Relaxed structures: I4/mmm NbGa3(001) on Pm-3m SrTiO3(100)

1 cell of NbGa3(001) on 1 of SrTiO3(100), with [010] along [010]; the film is strained by +3.3% and +3.3% in the plane and −1.5% along its normal. The learned potential PET-MAD placed the film on the substrate, for up to three pairs of terminations. DFT then relaxed up to 6 Å on each side of the interface, with the rest of the substrate held and the rest of the film rigid, and the same atoms of each slab alone.

The interface (9 Ga, 3 Nb, 15 O, 5 Sr and 5 Ti atoms), relaxed in r2SCAN+rVV10:
37
Lattice="3.902 0 0 0 3.902 0 0 0 44.8" pbc="T T F"
O 1.948 1.948 7.101
Sr 0.004 0.002 7.31
O 3.901 1.949 9.048
Ti 1.952 1.952 9.002
O 1.95 3.9 9.047
O 1.95 1.949 11.013
Sr 0.002 0.001 11.056
O 1.951 0 12.948
O 0 1.951 12.948
Ti 1.951 1.951 12.948
Sr 0 0 14.899
O 1.951 1.951 14.899
O 1.951 0 16.85
O 0 1.951 16.85
Ti 1.951 1.951 16.85
Sr 0 0 18.801
O 1.951 1.951 18.801
O 1.953 0 20.741
Ti 1.944 1.952 20.739
O 0.002 1.951 20.762
Sr 3.899 0.001 22.706
O 1.951 1.953 22.697
O 1.947 0.002 24.49
Ti 1.948 1.952 24.614
O 3.899 1.954 24.8
Ga 1.946 0.003 26.641
Nb 3.897 1.954 27.017
Ga 3.896 0.003 29.122
Ga 1.945 1.954 29.08
Ga 3.895 1.954 31.235
Nb 1.944 0.004 31.322
Ga 3.894 0.004 33.473
Ga 1.942 1.957 33.472
Ga 1.949 0.005 35.63
Nb 3.897 1.954 35.565
Ga 3.898 0.009 37.774
Ga 1.939 1.963 37.784

The strained slab of I4/mmm NbGa3(001) alone (9 Ga and 3 Nb atoms), relaxed in r2SCAN+rVV10:
12
Lattice="3.902 0 0 0 3.902 0 0 0 25.6" pbc="T T F"
Ga 1.936 0.01 7.305
Nb 3.887 1.961 7.727
Ga 3.888 0.01 9.706
Ga 1.937 1.961 9.707
Ga 3.887 1.961 11.835
Nb 1.936 0.011 11.962
Ga 3.885 0.011 14.09
Ga 1.934 1.964 14.089
Ga 1.94 0.011 16.247
Nb 3.889 1.961 16.182
Ga 3.89 0.016 18.391
Ga 1.931 1.97 18.401

The interface (9 Ga, 3 Nb, 15 O, 5 Sr and 5 Ti atoms), relaxed in r2SCAN+rVV10:
37
Lattice="3.902 0 0 0 3.902 0 0 0 44.8" pbc="T T F"
O 1.989 0.035 7.102
O 0.046 1.979 7.109
Ti 1.89 1.905 7.196
Sr 3.867 3.886 8.936
O 1.97 1.957 9.037
O 1.979 0.001 10.988
Ti 1.908 1.948 11.005
O 0.022 1.952 10.987
Sr 0 0 12.926
O 1.951 1.951 12.926
O 1.951 0 14.877
O 0 1.951 14.877
Ti 1.951 1.951 14.877
Sr 0 0 16.828
O 1.951 1.951 16.828
O 1.951 0 18.779
O 0 1.951 18.779
Ti 1.951 1.951 18.779
Sr 0 0 20.674
O 1.95 1.951 20.738
O 1.95 0 22.678
Ti 1.949 1.952 22.685
O 3.901 1.951 22.678
Sr 3.9 0.001 24.346
O 1.949 1.952 24.744
Nb 1.947 1.952 26.876
Ga 3.898 0.001 27.198
Ga 1.946 0.002 29.12
Ga 3.897 1.952 29.12
Nb 3.897 0.002 31.283
Ga 1.946 1.952 31.293
Ga 1.945 0.001 33.445
Ga 3.896 1.955 33.444
Nb 1.949 1.952 35.537
Ga 0 0.002 35.602
Ga 1.949 0.007 37.746
Ga 3.892 1.961 37.756

The interface (9 Ga, 3 Nb, 15 O, 5 Sr and 5 Ti atoms), relaxed in r2SCAN+rVV10:
37
Lattice="3.902 0 0 0 3.902 0 0 0 44.8" pbc="T T F"
O 1.948 1.948 7.106
Sr 0.004 0.002 7.315
Ti 1.952 1.952 9.007
O 3.901 1.949 9.052
O 1.95 3.9 9.051
O 1.95 1.949 11.018
Sr 0.002 0.001 11.06
O 1.951 0 12.953
O 0 1.951 12.953
Ti 1.951 1.951 12.953
Sr 0 0 14.904
O 1.951 1.951 14.904
O 1.951 0 16.855
O 0 1.951 16.855
Ti 1.951 1.951 16.855
Sr 0 0 18.806
O 1.951 1.951 18.806
Ti 1.951 1.952 20.733
O 1.951 0 20.777
O 0 1.951 20.777
O 1.952 1.953 22.722
Sr 0 3.901 22.677
Ti 1.95 1.948 24.617
O 1.951 0.001 24.709
O 0 1.951 24.709
Ga 3.9 1.95 26.776
Ga 1.95 3.897 26.776
Nb 0 0 28.718
Ga 1.951 1.951 29.073
Ga 1.951 0 31.03
Ga 0 1.951 31.03
Nb 1.95 1.952 33.072
Ga 0.002 0 33.218
Ga 1.953 0.002 35.339
Ga 0.002 1.951 35.341
Nb 3.901 3.9 37.334
Ga 1.952 1.947 37.762

The strained slab of I4/mmm NbGa3(001) alone (9 Ga and 3 Nb atoms), relaxed in r2SCAN+rVV10:
12
Lattice="3.902 0 0 0 3.902 0 0 0 25.6" pbc="T T F"
Ga 1.951 0.005 7.225
Ga 0 1.955 7.225
Nb 3.901 0.003 9.366
Ga 1.951 1.955 9.381
Ga 1.949 0.003 11.558
Ga 3.901 1.954 11.557
Nb 1.949 1.954 13.652
Ga 0.001 0.003 13.797
Ga 1.952 0.005 15.919
Ga 0.001 1.954 15.921
Nb 3.9 0.001 17.913
Ga 1.951 1.95 18.341
